Relaxed structures from a DFT study of an adlayer of Al(CH3) on Pt(111)

They can include metastable forms and reference structures, such as a clean host or a free molecule. Learned potentials proposed many of the starting structures, and made any amorphous part.

A slab (AlCH3Pt76), relaxed in rev-vdW-DF2 with the first 38 atoms held:
81
Lattice="12.1874 0 0 -6.0937 10.5546 0 0 0 25" pbc="T T F"
Pt 0 0 6
Pt 4.811 0.555 6
Pt 9.622 1.111 6
Pt 2.245 1.667 6
Pt 7.056 2.222 6
Pt -0.321 2.777 6
Pt 4.49 3.333 6
Pt 9.301 3.889 6
Pt 1.924 4.444 6
Pt 6.735 5 6
Pt -0.641 5.555 6
Pt 4.169 6.111 6
Pt -3.207 6.666 6
Pt 1.604 7.222 6
Pt 6.414 7.777 6
Pt -0.962 8.333 6
Pt 3.849 8.888 6
Pt -3.528 9.444 6
Pt 1.283 9.999 6
Pt 3.207 0.37 8.283
Pt 8.018 0.926 8.283
Pt 0.641 1.481 8.283
Pt 5.452 2.037 8.283
Pt 10.263 2.592 8.283
Pt 2.886 3.148 8.283
Pt 7.697 3.703 8.283
Pt 0.321 4.259 8.283
Pt 5.132 4.814 8.283
Pt -2.245 5.37 8.283
Pt 2.566 5.925 8.283
Pt 7.377 6.481 8.283
Pt 0 7.036 8.283
Pt 4.811 7.592 8.283
Pt -2.566 8.147 8.283
Pt 2.245 8.703 8.283
Pt -5.132 9.258 8.283
Pt -0.321 9.814 8.283
Pt 4.49 10.369 8.283
Pt 1.608 0.18 10.539
Pt 11.224 1.296 10.54
Pt 3.856 1.842 10.542
Pt 8.662 2.405 10.544
Pt 1.289 2.963 10.54
Pt 6.098 3.513 10.54
Pt -1.276 4.08 10.543
Pt 3.53 4.628 10.543
Pt 8.345 5.187 10.54
Pt 5.771 6.294 10.54
Pt -4.165 7.96 10.543
Pt 5.447 9.071 10.542
Pt 6.419 0.73 10.552
Pt 0.968 5.749 10.552
Pt -1.592 6.857 10.553
Pt 3.201 7.408 10.552
Pt 0.645 8.517 10.581
Pt -1.913 9.621 10.553
Pt 2.881 10.179 10.552
Pt 0.009 0.012 12.834
Pt 4.81 0.575 12.843
Pt 9.638 1.124 12.841
Pt 2.25 1.671 12.835
Pt 7.059 2.242 12.841
Pt -0.309 2.781 12.833
Pt 4.498 3.343 12.833
Pt 9.308 3.897 12.834
Pt 1.934 4.441 12.84
Pt 6.744 5.009 12.831
Pt -0.636 5.55 12.842
Pt 4.188 6.116 12.841
Pt -3.205 6.668 12.84
Pt 6.424 7.784 12.834
Pt 3.87 8.898 12.842
Pt -3.53 9.457 12.84
Pt 1.644 7.184 12.907
Pt -1.005 8.334 12.907
Pt 1.312 10.061 12.904
Al 0.655 8.531 14.719
C 0.657 8.534 16.666
H 0.358 7.546 17.047
H 1.662 8.769 17.043
H -0.049 9.287 17.045

A slab (AlCH3Pt76), relaxed in rev-vdW-DF2 with the first 38 atoms held:
81
Lattice="12.1874 0 0 -6.0937 10.5546 0 0 0 25" pbc="T T F"
Pt 0 0 6
Pt 4.811 0.555 6
Pt 9.622 1.111 6
Pt 2.245 1.667 6
Pt 7.056 2.222 6
Pt -0.321 2.777 6
Pt 4.49 3.333 6
Pt 9.301 3.889 6
Pt 1.924 4.444 6
Pt 6.735 5 6
Pt -0.641 5.555 6
Pt 4.169 6.111 6
Pt -3.207 6.666 6
Pt 1.604 7.222 6
Pt 6.414 7.777 6
Pt -0.962 8.333 6
Pt 3.849 8.888 6
Pt -3.528 9.444 6
Pt 1.283 9.999 6
Pt 3.207 0.37 8.283
Pt 8.018 0.926 8.283
Pt 0.641 1.481 8.283
Pt 5.452 2.037 8.283
Pt 10.263 2.592 8.283
Pt 2.886 3.148 8.283
Pt 7.697 3.703 8.283
Pt 0.321 4.259 8.283
Pt 5.132 4.814 8.283
Pt -2.245 5.37 8.283
Pt 2.566 5.925 8.283
Pt 7.377 6.481 8.283
Pt 0 7.036 8.283
Pt 4.811 7.592 8.283
Pt -2.566 8.147 8.283
Pt 2.245 8.703 8.283
Pt -5.132 9.258 8.283
Pt -0.321 9.814 8.283
Pt 4.49 10.369 8.283
Pt 6.405 0.739 10.546
Pt 11.232 1.29 10.543
Pt 8.657 2.405 10.539
Pt 1.293 2.949 10.545
Pt 6.091 3.517 10.544
Pt -1.277 4.067 10.54
Pt 3.533 4.621 10.545
Pt 8.344 5.189 10.54
Pt 0.969 5.731 10.541
Pt 5.78 6.301 10.541
Pt -1.598 6.854 10.543
Pt 3.21 7.405 10.538
Pt -4.159 7.974 10.546
Pt 0.638 8.517 10.544
Pt 5.46 9.077 10.544
Pt 2.882 10.182 10.54
Pt 1.616 0.185 10.572
Pt 3.848 1.842 10.571
Pt -1.925 9.634 10.571
Pt 12.18 0.006 12.85
Pt 9.629 1.122 12.831
Pt 7.068 2.229 12.837
Pt -0.316 2.788 12.836
Pt 4.503 3.357 12.849
Pt 9.308 3.895 12.831
Pt 1.928 4.453 12.837
Pt 6.744 5.006 12.832
Pt -0.635 5.56 12.833
Pt 4.175 6.122 12.832
Pt -3.199 6.67 12.835
Pt 1.615 7.23 12.831
Pt 6.425 7.783 12.836
Pt -0.943 8.326 12.849
Pt 3.856 8.893 12.831
Pt 1.294 10.008 12.837
Pt 4.861 0.568 12.919
Pt 2.227 1.711 12.919
Pt -3.535 9.411 12.922
Al 3.216 0.382 14.746
C 3.216 0.382 16.692
H 2.184 0.354 17.072
H 3.708 1.289 17.072
H -2.338 10.057 17.072

A slab (Al4C4H12Pt76), relaxed in rev-vdW-DF2 with the first 38 atoms held:
96
Lattice="12.1874 0 0 -6.0937 10.5546 0 0 0 25" pbc="T T F"
Pt 0 0 6
Pt 4.811 0.555 6
Pt 9.622 1.111 6
Pt 2.245 1.667 6
Pt 7.056 2.222 6
Pt -0.321 2.777 6
Pt 4.49 3.333 6
Pt 9.301 3.889 6
Pt 1.924 4.444 6
Pt 6.735 5 6
Pt -0.641 5.555 6
Pt 4.169 6.111 6
Pt -3.207 6.666 6
Pt 1.604 7.222 6
Pt 6.414 7.777 6
Pt -0.962 8.333 6
Pt 3.849 8.888 6
Pt -3.528 9.444 6
Pt 1.283 9.999 6
Pt 3.207 0.37 8.283
Pt 8.018 0.926 8.283
Pt 0.641 1.481 8.283
Pt 5.452 2.037 8.283
Pt 10.263 2.592 8.283
Pt 2.886 3.148 8.283
Pt 7.697 3.703 8.283
Pt 0.321 4.259 8.283
Pt 5.132 4.814 8.283
Pt -2.245 5.37 8.283
Pt 2.566 5.925 8.283
Pt 7.377 6.481 8.283
Pt 0 7.036 8.283
Pt 4.811 7.592 8.283
Pt -2.566 8.147 8.283
Pt 2.245 8.703 8.283
Pt -5.132 9.258 8.283
Pt -0.321 9.814 8.283
Pt 4.49 10.369 8.283
Pt 1.61 0.187 10.534
Pt 11.219 1.3 10.539
Pt 5.776 6.267 10.54
Pt -1.602 6.843 10.544
Pt 3.211 7.386 10.54
Pt -4.164 7.946 10.535
Pt 0.65 8.515 10.548
Pt 5.455 9.059 10.532
Pt -1.907 9.632 10.541
Pt 2.887 10.188 10.543
Pt 6.43 0.752 10.58
Pt 3.865 1.857 10.557
Pt 8.651 2.418 10.605
Pt 1.285 2.964 10.553
Pt 6.102 3.504 10.598
Pt -1.295 4.068 10.579
Pt 3.532 4.608 10.585
Pt 8.34 5.16 10.587
Pt 0.966 5.722 10.552
Pt 9.66 1.063 12.837
Pt 2.253 1.636 12.838
Pt -3.2 6.695 12.845
Pt 1.619 7.217 12.838
Pt 6.426 7.776 12.832
Pt -0.963 8.332 12.848
Pt 3.869 8.878 12.837
Pt -3.531 9.43 12.828
Pt 6.11 10.52 12.831
Pt 4.757 0.527 12.882
Pt -0.273 2.691 12.881
Pt 4.502 3.29 12.94
Pt 1.876 4.424 12.927
Pt 6.716 5.051 12.915
Pt -0.613 5.626 12.879
Pt 4.193 6.166 12.89
Pt 1.335 9.936 12.892
Pt 7.077 2.193 13.023
Pt 9.346 3.887 13.022
Al 6.34 0.543 14.739
Al -1.019 4.091 14.726
Al 3.524 4.678 14.717
Al 7.642 3.817 14.793
C 6.264 0.413 16.686
C 7.566 3.922 16.745
C -0.859 4.095 16.674
C 3.507 4.709 16.672
H 0.196 4.225 16.958
H 2.691 5.354 17.031
H -0.218 9.978 16.971
H 7.262 0.535 17.133
H 5.596 1.18 17.108
H -1.212 3.142 17.098
H 3.356 3.697 17.079
H 6.549 3.712 17.108
H -1.441 4.915 17.121
H 7.849 4.932 17.08
H 4.454 5.109 17.064
H 8.251 3.199 17.213

A slab (Al4C4H12Pt76), relaxed in rev-vdW-DF2 with the first 38 atoms held:
96
Lattice="12.1874 0 0 -6.0937 10.5546 0 0 0 25" pbc="T T F"
Pt 0 0 6
Pt 4.811 0.555 6
Pt 9.622 1.111 6
Pt 2.245 1.667 6
Pt 7.056 2.222 6
Pt -0.321 2.777 6
Pt 4.49 3.333 6
Pt 9.301 3.889 6
Pt 1.924 4.444 6
Pt 6.735 5 6
Pt -0.641 5.555 6
Pt 4.169 6.111 6
Pt -3.207 6.666 6
Pt 1.604 7.222 6
Pt 6.414 7.777 6
Pt -0.962 8.333 6
Pt 3.849 8.888 6
Pt -3.528 9.444 6
Pt 1.283 9.999 6
Pt 3.207 0.37 8.283
Pt 8.018 0.926 8.283
Pt 0.641 1.481 8.283
Pt 5.452 2.037 8.283
Pt 10.263 2.592 8.283
Pt 2.886 3.148 8.283
Pt 7.697 3.703 8.283
Pt 0.321 4.259 8.283
Pt 5.132 4.814 8.283
Pt -2.245 5.37 8.283
Pt 2.566 5.925 8.283
Pt 7.377 6.481 8.283
Pt 0 7.036 8.283
Pt 4.811 7.592 8.283
Pt -2.566 8.147 8.283
Pt 2.245 8.703 8.283
Pt -5.132 9.258 8.283
Pt -0.321 9.814 8.283
Pt 4.49 10.369 8.283
Pt 6.414 0.75 10.537
Pt 3.847 1.846 10.545
Pt 3.523 4.618 10.54
Pt 0.942 5.729 10.546
Pt 5.787 6.29 10.534
Pt 3.202 7.401 10.528
Pt 0.628 8.517 10.535
Pt 5.468 9.065 10.539
Pt 2.89 10.19 10.534
Pt 1.613 0.168 10.581
Pt 11.233 1.293 10.555
Pt 8.67 2.424 10.579
Pt 1.272 2.948 10.552
Pt 6.106 3.522 10.562
Pt -1.287 4.066 10.597
Pt 8.357 5.176 10.582
Pt -1.613 6.842 10.578
Pt -4.149 7.957 10.588
Pt -1.937 9.621 10.58
Pt 4.837 0.574 12.835
Pt 9.617 1.077 12.842
Pt 4.496 3.342 12.85
Pt 1.94 4.466 12.839
Pt 4.161 6.114 12.825
Pt 1.619 7.225 12.828
Pt 6.38 7.761 12.842
Pt 3.838 8.871 12.828
Pt 1.293 9.991 12.828
Pt 2.293 1.729 12.88
Pt 7.047 2.169 12.908
Pt -0.276 2.721 12.921
Pt 6.699 5.043 12.894
Pt -0.601 5.602 12.922
Pt -3.231 6.644 12.94
Pt -0.902 8.356 12.898
Pt 6.027 10.522 12.887
Pt 9.3 3.868 13.018
Pt -3.534 9.456 13.023
Al 1.481 0.362 14.73
Al 7.526 3.698 14.754
Al -1.13 4.074 14.752
Al -2.443 8.073 14.765
C 1.411 0.48 16.679
C 7.401 3.709 16.703
C -1.018 4.048 16.705
C -2.359 7.988 16.717
H 0.698 1.261 16.983
H 6.351 3.578 17.006
H 0.015 4.258 17.023
H -1.532 7.334 17.032
H 2.399 0.739 17.089
H 7.994 2.893 17.143
H -1.309 3.06 17.095
H 7.761 4.664 17.115
H -3.297 7.592 17.135
H -2.185 8.987 17.145
H -5.007 10.081 17.122
H -1.679 4.802 17.158

A slab (Al4C4H12Pt76), relaxed in rev-vdW-DF2 with the first 38 atoms held:
96
Lattice="12.1874 0 0 -6.0937 10.5546 0 0 0 25" pbc="T T F"
Pt 0 0 6
Pt 4.811 0.555 6
Pt 9.622 1.111 6
Pt 2.245 1.667 6
Pt 7.056 2.222 6
Pt -0.321 2.777 6
Pt 4.49 3.333 6
Pt 9.301 3.889 6
Pt 1.924 4.444 6
Pt 6.735 5 6
Pt -0.641 5.555 6
Pt 4.169 6.111 6
Pt -3.207 6.666 6
Pt 1.604 7.222 6
Pt 6.414 7.777 6
Pt -0.962 8.333 6
Pt 3.849 8.888 6
Pt -3.528 9.444 6
Pt 1.283 9.999 6
Pt 3.207 0.37 8.283
Pt 8.018 0.926 8.283
Pt 0.641 1.481 8.283
Pt 5.452 2.037 8.283
Pt 10.263 2.592 8.283
Pt 2.886 3.148 8.283
Pt 7.697 3.703 8.283
Pt 0.321 4.259 8.283
Pt 5.132 4.814 8.283
Pt -2.245 5.37 8.283
Pt 2.566 5.925 8.283
Pt 7.377 6.481 8.283
Pt 0 7.036 8.283
Pt 4.811 7.592 8.283
Pt -2.566 8.147 8.283
Pt 2.245 8.703 8.283
Pt -5.132 9.258 8.283
Pt -0.321 9.814 8.283
Pt 4.49 10.369 8.283
Pt 6.418 0.748 10.535
Pt 5.781 6.281 10.549
Pt -1.606 6.835 10.542
Pt 3.215 7.39 10.541
Pt -4.162 7.958 10.549
Pt 0.643 8.507 10.534
Pt 5.468 9.068 10.545
Pt -1.926 9.633 10.545
Pt 2.897 10.185 10.535
Pt 1.611 0.191 10.574
Pt 11.234 1.294 10.554
Pt 3.851 1.862 10.561
Pt 8.666 2.418 10.579
Pt 1.284 2.958 10.565
Pt 6.097 3.521 10.577
Pt -1.288 4.06 10.587
Pt 3.529 4.617 10.585
Pt 8.344 5.165 10.587
Pt 0.963 5.719 10.552
Pt 4.84 0.535 12.835
Pt 9.63 1.073 12.842
Pt -3.199 6.688 12.848
Pt 1.612 7.237 12.832
Pt 6.423 7.77 12.845
Pt -0.95 8.339 12.838
Pt 3.845 8.88 12.837
Pt 1.293 9.984 12.827
Pt 2.294 1.696 12.905
Pt 7.066 2.151 12.902
Pt -0.285 2.712 12.9
Pt 4.54 3.286 12.937
Pt 1.881 4.448 12.916
Pt 6.727 5.044 12.926
Pt -0.619 5.628 12.889
Pt 4.191 6.169 12.895
Pt -3.486 9.405 12.905
Pt 6.051 10.523 12.897
Pt 9.315 3.879 13.024
Al 1.598 0.184 14.708
Al -1.08 4.105 14.736
Al 3.532 4.654 14.711
Al 7.557 3.656 14.759
C 1.593 0.245 16.66
C 7.447 3.613 16.71
C -0.926 4.084 16.685
C 3.485 4.667 16.666
H 2.622 0.203 17.049
H 1.123 1.177 17.01
H 6.433 3.326 17.025
H 0.128 4.216 16.978
H 2.684 5.335 17.018
H 8.154 2.875 17.12
H -1.281 3.127 17.095
H 3.294 3.656 17.057
H 7.681 4.597 17.142
H -1.513 4.896 17.14
H 4.438 5.027 17.08
H -5.064 9.95 17.072

A slab (Al6C6H18Pt76), relaxed in rev-vdW-DF2 with the first 38 atoms held:
106
Lattice="12.1874 0 0 -6.0937 10.5546 0 0 0 25" pbc="T T F"
Pt 0 0 6
Pt 4.811 0.555 6
Pt 9.622 1.111 6
Pt 2.245 1.667 6
Pt 7.056 2.222 6
Pt -0.321 2.777 6
Pt 4.49 3.333 6
Pt 9.301 3.889 6
Pt 1.924 4.444 6
Pt 6.735 5 6
Pt -0.641 5.555 6
Pt 4.169 6.111 6
Pt -3.207 6.666 6
Pt 1.604 7.222 6
Pt 6.414 7.777 6
Pt -0.962 8.333 6
Pt 3.849 8.888 6
Pt -3.528 9.444 6
Pt 1.283 9.999 6
Pt 3.207 0.37 8.283
Pt 8.018 0.926 8.283
Pt 0.641 1.481 8.283
Pt 5.452 2.037 8.283
Pt 10.263 2.592 8.283
Pt 2.886 3.148 8.283
Pt 7.697 3.703 8.283
Pt 0.321 4.259 8.283
Pt 5.132 4.814 8.283
Pt -2.245 5.37 8.283
Pt 2.566 5.925 8.283
Pt 7.377 6.481 8.283
Pt 0 7.036 8.283
Pt 4.811 7.592 8.283
Pt -2.566 8.147 8.283
Pt 2.245 8.703 8.283
Pt -5.132 9.258 8.283
Pt -0.321 9.814 8.283
Pt 4.49 10.369 8.283
Pt 11.227 1.286 10.546
Pt 5.776 6.28 10.537
Pt 3.202 7.386 10.535
Pt 0.63 8.512 10.544
Pt 5.464 9.06 10.537
Pt 2.882 10.184 10.536
Pt 1.618 0.17 10.579
Pt 6.414 0.748 10.576
Pt 3.858 1.845 10.56
Pt 8.651 2.416 10.596
Pt 1.282 2.948 10.554
Pt 6.099 3.507 10.586
Pt -1.29 4.062 10.585
Pt 3.526 4.607 10.576
Pt 8.346 5.168 10.578
Pt 0.952 5.718 10.55
Pt -1.61 6.845 10.576
Pt -4.151 7.956 10.582
Pt -1.928 9.622 10.586
Pt 9.637 1.063 12.832
Pt 1.615 7.211 12.83
Pt 6.389 7.756 12.837
Pt 3.852 8.864 12.834
Pt 4.779 0.543 12.897
Pt 2.275 1.703 12.883
Pt -0.285 2.693 12.898
Pt 4.509 3.299 12.93
Pt 1.87 4.441 12.912
Pt 6.699 5.038 12.891
Pt -0.61 5.608 12.911
Pt 4.177 6.152 12.89
Pt -3.233 6.627 12.928
Pt -0.906 8.34 12.934
Pt 1.342 9.93 12.879
Pt 6.035 10.508 12.893
Pt 7.074 2.197 13.016
Pt 9.337 3.865 13.012
Pt -3.543 9.424 13.018
Al 1.497 0.323 14.733
Al 6.388 0.545 14.735
Al -1.062 4.065 14.738
Al 3.508 4.657 14.711
Al 7.63 3.835 14.779
Al -2.481 8.029 14.768
C 6.334 0.421 16.688
C 1.479 0.483 16.684
C -0.909 4.022 16.69
C 7.542 3.954 16.733
C 3.455 4.658 16.668
C -2.437 7.931 16.724
H 0.836 1.324 16.987
H 0.136 4.2 16.988
H 2.645 5.315 17.022
H 0.029 9.94 16.995
H 2.495 0.674 17.066
H 7.3 0.714 17.126
H 5.554 1.075 17.108
H -1.215 3.038 17.079
H 3.27 3.643 17.054
H 6.528 3.718 17.091
H 4.401 5.026 17.091
H 7.792 4.975 17.063
H -1.61 7.285 17.056
H -3.379 7.514 17.113
H 8.244 3.257 17.214
H -1.539 4.788 17.169
H -2.295 8.925 17.174
H -4.997 10.123 17.161

A slab (Al6C6H18Pt76), relaxed in rev-vdW-DF2 with the first 38 atoms held:
106
Lattice="12.1874 0 0 -6.0937 10.5546 0 0 0 25" pbc="T T F"
Pt 0 0 6
Pt 4.811 0.555 6
Pt 9.622 1.111 6
Pt 2.245 1.667 6
Pt 7.056 2.222 6
Pt -0.321 2.777 6
Pt 4.49 3.333 6
Pt 9.301 3.889 6
Pt 1.924 4.444 6
Pt 6.735 5 6
Pt -0.641 5.555 6
Pt 4.169 6.111 6
Pt -3.207 6.666 6
Pt 1.604 7.222 6
Pt 6.414 7.777 6
Pt -0.962 8.333 6
Pt 3.849 8.888 6
Pt -3.528 9.444 6
Pt 1.283 9.999 6
Pt 3.207 0.37 8.283
Pt 8.018 0.926 8.283
Pt 0.641 1.481 8.283
Pt 5.452 2.037 8.283
Pt 10.263 2.592 8.283
Pt 2.886 3.148 8.283
Pt 7.697 3.703 8.283
Pt 0.321 4.259 8.283
Pt 5.132 4.814 8.283
Pt -2.245 5.37 8.283
Pt 2.566 5.925 8.283
Pt 7.377 6.481 8.283
Pt 0 7.036 8.283
Pt 4.811 7.592 8.283
Pt -2.566 8.147 8.283
Pt 2.245 8.703 8.283
Pt -5.132 9.258 8.283
Pt -0.321 9.814 8.283
Pt 4.49 10.369 8.283
Pt 11.227 1.287 10.546
Pt 5.776 6.28 10.537
Pt 3.202 7.386 10.535
Pt 0.629 8.512 10.544
Pt 5.464 9.06 10.537
Pt 2.882 10.185 10.536
Pt 1.618 0.17 10.579
Pt 6.414 0.748 10.576
Pt 3.858 1.845 10.56
Pt 8.651 2.416 10.596
Pt 1.282 2.948 10.554
Pt 6.099 3.507 10.586
Pt -1.29 4.062 10.585
Pt 3.526 4.607 10.576
Pt 8.346 5.168 10.578
Pt 0.952 5.719 10.55
Pt -1.61 6.846 10.576
Pt -4.151 7.956 10.582
Pt -1.928 9.622 10.586
Pt 9.636 1.063 12.832
Pt 1.615 7.211 12.83
Pt 6.389 7.756 12.837
Pt 3.852 8.864 12.834
Pt 4.779 0.543 12.896
Pt 2.275 1.703 12.883
Pt -0.285 2.693 12.899
Pt 4.509 3.299 12.929
Pt 1.87 4.441 12.912
Pt 6.699 5.038 12.891
Pt -0.611 5.609 12.91
Pt 4.177 6.152 12.89
Pt -3.233 6.627 12.928
Pt -0.906 8.341 12.934
Pt 1.342 9.93 12.879
Pt 6.035 10.508 12.892
Pt 7.074 2.197 13.016
Pt 9.337 3.865 13.013
Pt -3.543 9.424 13.019
Al 1.495 0.324 14.733
Al 6.386 0.545 14.734
Al -1.061 4.067 14.738
Al 3.507 4.656 14.711
Al 7.629 3.835 14.779
Al -2.481 8.029 14.768
C 6.327 0.419 16.688
C 1.472 0.485 16.684
C -0.908 4.033 16.691
C 7.538 3.954 16.733
C 3.456 4.654 16.668
C -2.432 7.931 16.724
H 0.818 1.319 16.985
H 0.137 4.214 16.987
H 2.656 5.322 17.024
H 0.041 9.934 16.994
H 2.484 0.688 17.068
H 7.285 0.733 17.131
H 5.531 1.057 17.104
H -1.211 3.05 17.085
H 3.258 3.641 17.052
H 6.534 3.683 17.092
H 4.408 5.008 17.091
H 7.752 4.983 17.061
H -1.582 7.314 17.055
H -3.359 7.481 17.113
H 8.265 3.283 17.215
H -1.539 4.799 17.165
H -2.325 8.929 17.174
H -4.995 10.121 17.16

A slab (Al6C6H18Pt76), relaxed in rev-vdW-DF2 with the first 38 atoms held:
106
Lattice="12.1874 0 0 -6.0937 10.5546 0 0 0 25" pbc="T T F"
Pt 0 0 6
Pt 4.811 0.555 6
Pt 9.622 1.111 6
Pt 2.245 1.667 6
Pt 7.056 2.222 6
Pt -0.321 2.777 6
Pt 4.49 3.333 6
Pt 9.301 3.889 6
Pt 1.924 4.444 6
Pt 6.735 5 6
Pt -0.641 5.555 6
Pt 4.169 6.111 6
Pt -3.207 6.666 6
Pt 1.604 7.222 6
Pt 6.414 7.777 6
Pt -0.962 8.333 6
Pt 3.849 8.888 6
Pt -3.528 9.444 6
Pt 1.283 9.999 6
Pt 3.207 0.37 8.283
Pt 8.018 0.926 8.283
Pt 0.641 1.481 8.283
Pt 5.452 2.037 8.283
Pt 10.263 2.592 8.283
Pt 2.886 3.148 8.283
Pt 7.697 3.703 8.283
Pt 0.321 4.259 8.283
Pt 5.132 4.814 8.283
Pt -2.245 5.37 8.283
Pt 2.566 5.925 8.283
Pt 7.377 6.481 8.283
Pt 0 7.036 8.283
Pt 4.811 7.592 8.283
Pt -2.566 8.147 8.283
Pt 2.245 8.703 8.283
Pt -5.132 9.258 8.283
Pt -0.321 9.814 8.283
Pt 4.49 10.369 8.283
Pt -1.292 4.054 10.526
Pt 0.968 5.731 10.523
Pt -1.605 6.85 10.532
Pt 3.219 7.383 10.544
Pt -4.175 7.956 10.545
Pt -1.925 9.63 10.538
Pt 1.6 0.187 10.587
Pt 6.422 0.737 10.596
Pt 11.213 1.277 10.552
Pt 3.841 1.851 10.582
Pt 8.633 2.392 10.582
Pt 1.288 2.938 10.567
Pt 6.1 3.5 10.604
Pt 3.543 4.6 10.566
Pt 8.318 5.166 10.57
Pt 5.777 6.274 10.585
Pt 0.659 8.538 10.569
Pt 5.457 9.063 10.555
Pt 2.882 10.175 10.591
Pt -0.337 2.785 12.834
Pt -0.639 5.551 12.822
Pt -3.178 6.654 12.835
Pt 1.581 7.188 12.828
Pt -0.95 8.296 12.844
Pt 4.75 0.503 12.852
Pt 9.653 1.161 12.901
Pt 4.502 3.303 12.947
Pt 9.366 3.912 12.886
Pt 1.862 4.462 12.871
Pt 4.099 6.065 12.91
Pt 6.459 7.804 12.895
Pt 3.887 8.784 12.872
Pt -3.484 9.364 12.883
Pt 6.032 10.545 12.915
Pt 2.217 1.654 13.03
Pt 7.048 2.194 13.041
Pt 6.741 4.997 13.013
Pt 1.309 9.928 13.045
Al 5.664 6.43 14.736
Al 3.192 10.139 14.725
Al -4.537 10.535 14.739
Al 6.172 0.634 14.775
Al 2.86 3.318 14.76
Al 7.881 3.72 14.789
C 5.917 0.554 16.717
C 2.849 3.515 16.709
C 8.052 3.759 16.739
C 5.589 6.538 16.691
C 3.394 10.123 16.675
C -4.576 10.403 16.692
H 4.435 9.87 16.93
H 5.031 1.139 17.01
H 2.766 4.583 16.962
H 4.857 7.301 17
H -4.902 9.396 16.996
H -0.349 10.061 17.014
H 2.516 0.026 17.12
H 9.261 0.55 17.117
H 0.82 0.582 17.126
H 8.77 2.993 17.073
H 8.434 4.74 17.062
H 5.285 5.577 17.132
H 6.57 6.812 17.11
H 2.732 9.375 17.139
H 1.989 2.992 17.155
H 3.767 3.122 17.171
H 7.092 3.578 17.246
H 6.781 0.934 17.281

A slab (Al6C6H18Pt76), relaxed in rev-vdW-DF2 with the first 38 atoms held:
106
Lattice="12.1874 0 0 -6.0937 10.5546 0 0 0 25" pbc="T T F"
Pt 0 0 6
Pt 4.811 0.555 6
Pt 9.622 1.111 6
Pt 2.245 1.667 6
Pt 7.056 2.222 6
Pt -0.321 2.777 6
Pt 4.49 3.333 6
Pt 9.301 3.889 6
Pt 1.924 4.444 6
Pt 6.735 5 6
Pt -0.641 5.555 6
Pt 4.169 6.111 6
Pt -3.207 6.666 6
Pt 1.604 7.222 6
Pt 6.414 7.777 6
Pt -0.962 8.333 6
Pt 3.849 8.888 6
Pt -3.528 9.444 6
Pt 1.283 9.999 6
Pt 3.207 0.37 8.283
Pt 8.018 0.926 8.283
Pt 0.641 1.481 8.283
Pt 5.452 2.037 8.283
Pt 10.263 2.592 8.283
Pt 2.886 3.148 8.283
Pt 7.697 3.703 8.283
Pt 0.321 4.259 8.283
Pt 5.132 4.814 8.283
Pt -2.245 5.37 8.283
Pt 2.566 5.925 8.283
Pt 7.377 6.481 8.283
Pt 0 7.036 8.283
Pt 4.811 7.592 8.283
Pt -2.566 8.147 8.283
Pt 2.245 8.703 8.283
Pt -5.132 9.258 8.283
Pt -0.321 9.814 8.283
Pt 4.49 10.369 8.283
Pt 1.603 0.173 10.54
Pt 11.223 1.283 10.537
Pt 1.285 2.961 10.546
Pt 0.965 5.724 10.544
Pt 0.645 8.506 10.546
Pt -1.92 9.621 10.54
Pt 2.892 10.171 10.534
Pt 6.428 0.745 10.569
Pt 3.862 1.855 10.55
Pt 8.653 2.409 10.597
Pt 6.107 3.511 10.591
Pt -1.298 4.064 10.572
Pt 3.542 4.621 10.587
Pt 8.332 5.164 10.59
Pt 5.771 6.282 10.597
Pt -1.62 6.841 10.551
Pt 3.223 7.378 10.573
Pt -4.179 7.936 10.577
Pt 5.462 9.037 10.574
Pt 9.65 1.06 12.829
Pt 2.246 1.643 12.84
Pt 1.599 7.208 12.842
Pt -6.081 10.541 12.846
Pt 4.768 0.523 12.869
Pt -0.28 2.691 12.878
Pt 4.507 3.263 12.916
Pt 1.864 4.412 12.903
Pt 6.724 4.999 12.924
Pt -0.602 5.609 12.871
Pt -3.157 6.623 12.915
Pt -0.955 8.326 12.854
Pt 3.831 8.909 12.889
Pt -3.505 9.48 12.87
Pt 1.324 9.931 12.884
Pt 7.074 2.17 13.022
Pt 9.35 3.855 13.015
Pt 4.155 6.086 13.021
Pt 6.435 7.769 13.016
Al 6.329 0.521 14.735
Al -1.029 4.091 14.722
Al 3.44 4.452 14.748
Al -3.972 8.009 14.741
Al 7.663 3.767 14.795
Al 4.725 7.705 14.79
C 6.233 0.366 16.683
C -0.884 4.123 16.673
C 3.353 4.322 16.701
C 4.634 7.833 16.741
C -3.797 8.068 16.69
C 7.605 3.846 16.753
H -0.293 9.943 16.949
H 3.004 3.318 16.99
H 0.172 4.22 16.966
H -2.732 8.01 16.965
H 7.231 0.438 17.141
H 5.595 1.153 17.114
H -1.278 3.196 17.116
H 6.572 3.739 17.119
H 8.002 4.805 17.119
H -1.439 4.974 17.097
H 2.652 5.064 17.113
H 3.586 7.772 17.074
H 5.043 8.799 17.076
H -4.202 9.013 17.085
H 8.206 3.039 17.2
H 4.336 4.492 17.167
H 5.2 7.03 17.237
H 7.861 7.237 17.18
